Relaxed surfaces of YSe (P63/mmc)

Miller indices refer to the conventional cell with roughly a = 4.0 Å, c = 13.9 Å. A slab's termination, or an adsorbate's site, needn't be the most stable one. Unless it was free, the lattice is the bulk crystal's, which may come from another functional.

A (10-10) slab (12 Se and 12 Y atoms), relaxed in RPBE:
24
Lattice="4.0489 0 0 0 14.0176 0 0 0 26.9881" pbc="T T F"
Se 2.024 3.504 7.896
Y 0 1.774 9.094
Y 0 5.235 9.094
Se 2.024 7.167 9.779
Se 2.024 13.859 9.779
Y 0 8.57 11.244
Y 0 12.457 11.244
Se 0 3.504 11.321
Y 2.024 1.595 12.342
Y 2.024 5.413 12.342
Se 2.024 10.513 12.273
Se 0 0 13.494
Se 0 7.009 13.494
Y 2.024 8.604 14.646
Y 2.024 12.422 14.646
Se 2.024 3.504 14.715
Y 0 1.561 15.744
Y 0 5.448 15.744
Se 0 10.513 15.668
Se 2.024 0.158 17.209
Se 2.024 6.851 17.209
Y 0 8.783 17.894
Y 0 12.244 17.894
Se 2.024 10.513 19.092

A (10-10) slab with N added as an adsorbate (1 N, 24 Se and 24 Y atoms), relaxed in RPBE with the first 38 atoms held:
49
Lattice="8.0978 0 0 0 14.0176 0 0 0 26.9881" pbc="T T F"
Se 2.024 3.504 6.646
Se 6.073 3.504 6.646
Y 0 1.774 7.844
Y 4.049 1.774 7.844
Y 0 5.235 7.844
Y 4.049 5.235 7.844
Se 2.024 7.167 8.529
Se 6.073 7.167 8.529
Se 2.024 13.859 8.529
Se 6.073 13.859 8.529
Y 0 8.57 9.994
Y 4.049 8.57 9.994
Y 0 12.457 9.994
Y 4.049 12.457 9.994
Se 0 3.504 10.071
Se 4.049 3.504 10.071
Se 2.024 10.513 11.023
Se 6.073 10.513 11.023
Y 2.024 1.595 11.092
Y 6.073 1.595 11.092
Y 2.024 5.413 11.092
Y 6.073 5.413 11.092
Se 0 0 12.244
Se 4.049 0 12.244
Se 0 7.009 12.244
Se 4.049 7.009 12.244
Y 2.024 8.604 13.396
Y 6.073 8.604 13.396
Y 2.024 12.422 13.396
Y 6.073 12.422 13.396
Se 2.024 3.504 13.465
Se 6.073 3.504 13.465
Se 0 10.513 14.418
Se 4.049 10.513 14.418
Y 0 1.561 14.494
Y 4.049 1.561 14.494
Y 0 5.448 14.494
Y 4.049 5.448 14.494
Se 2.025 7.011 15.77
Se 2.024 0.076 15.931
Se 6.073 0.111 15.948
Se 6.073 6.918 16.005
Y 4.113 12.147 16.672
Y 8.032 12.149 16.672
Y 0.364 8.415 17.813
Y 3.658 8.409 17.835
Se 2.022 10.826 17.996
Se 6.071 10.553 18.076
N 2.005 7.781 18.811

A (10-10) slab with N added as an adsorbate (1 N, 24 Se and 24 Y atoms), relaxed in RPBE with the first 38 atoms held:
49
Lattice="8.0978 0 0 0 14.0176 0 0 0 26.9881" pbc="T T F"
Se 2.024 3.504 6.646
Se 6.073 3.504 6.646
Y 0 1.774 7.844
Y 4.049 1.774 7.844
Y 0 5.235 7.844
Y 4.049 5.235 7.844
Se 2.024 7.167 8.529
Se 6.073 7.167 8.529
Se 2.024 13.859 8.529
Se 6.073 13.859 8.529
Y 0 8.57 9.994
Y 4.049 8.57 9.994
Y 0 12.457 9.994
Y 4.049 12.457 9.994
Se 0 3.504 10.071
Se 4.049 3.504 10.071
Se 2.024 10.513 11.023
Se 6.073 10.513 11.023
Y 2.024 1.595 11.092
Y 6.073 1.595 11.092
Y 2.024 5.413 11.092
Y 6.073 5.413 11.092
Se 0 0 12.244
Se 4.049 0 12.244
Se 0 7.009 12.244
Se 4.049 7.009 12.244
Y 2.024 8.604 13.396
Y 6.073 8.604 13.396
Y 2.024 12.422 13.396
Y 6.073 12.422 13.396
Se 2.024 3.504 13.465
Se 6.073 3.504 13.465
Se 0 10.513 14.418
Se 4.049 10.513 14.418
Y 0 1.561 14.494
Y 4.049 1.561 14.494
Y 0 5.448 14.494
Y 4.049 5.448 14.494
Se 2.024 0.02 15.939
Se 2.024 6.988 15.939
Se 6.073 0.19 16.002
Se 6.073 6.819 16.002
Y 4.269 8.907 16.78
Y 7.877 8.907 16.78
N 6.073 10.513 16.761
Y 4.269 12.119 16.78
Y 7.877 12.119 16.78
Se 2.024 10.513 17.862
Se 6.073 10.513 18.746

A (10-10) slab (24 Se and 24 Y atoms), relaxed in RPBE with the first 38 atoms held:
48
Lattice="8.0978 0 0 0 14.0176 0 0 0 26.9881" pbc="T T F"
Se 2.024 3.504 6.646
Se 6.073 3.504 6.646
Y 0 1.774 7.844
Y 4.049 1.774 7.844
Y 0 5.235 7.844
Y 4.049 5.235 7.844
Se 2.024 7.167 8.529
Se 6.073 7.167 8.529
Se 2.024 13.859 8.529
Se 6.073 13.859 8.529
Y 0 8.57 9.994
Y 4.049 8.57 9.994
Y 0 12.457 9.994
Y 4.049 12.457 9.994
Se 0 3.504 10.071
Se 4.049 3.504 10.071
Se 2.024 10.513 11.023
Se 6.073 10.513 11.023
Y 2.024 1.595 11.092
Y 6.073 1.595 11.092
Y 2.024 5.413 11.092
Y 6.073 5.413 11.092
Se 0 0 12.244
Se 4.049 0 12.244
Se 0 7.009 12.244
Se 4.049 7.009 12.244
Y 2.024 8.604 13.396
Y 6.073 8.604 13.396
Y 2.024 12.422 13.396
Y 6.073 12.422 13.396
Se 2.024 3.504 13.465
Se 6.073 3.504 13.465
Se 0 10.513 14.418
Se 4.049 10.513 14.418
Y 0 1.561 14.494
Y 4.049 1.561 14.494
Y 0 5.448 14.494
Y 4.049 5.448 14.494
Se 2.025 0.162 15.962
Se 6.074 0.163 15.961
Se 2.024 6.846 15.96
Se 6.074 6.846 15.961
Y 0.001 8.78 16.642
Y 4.048 8.78 16.642
Y 0 12.245 16.643
Y 4.05 12.245 16.643
Se 2.024 10.513 17.834
Se 6.074 10.513 17.835
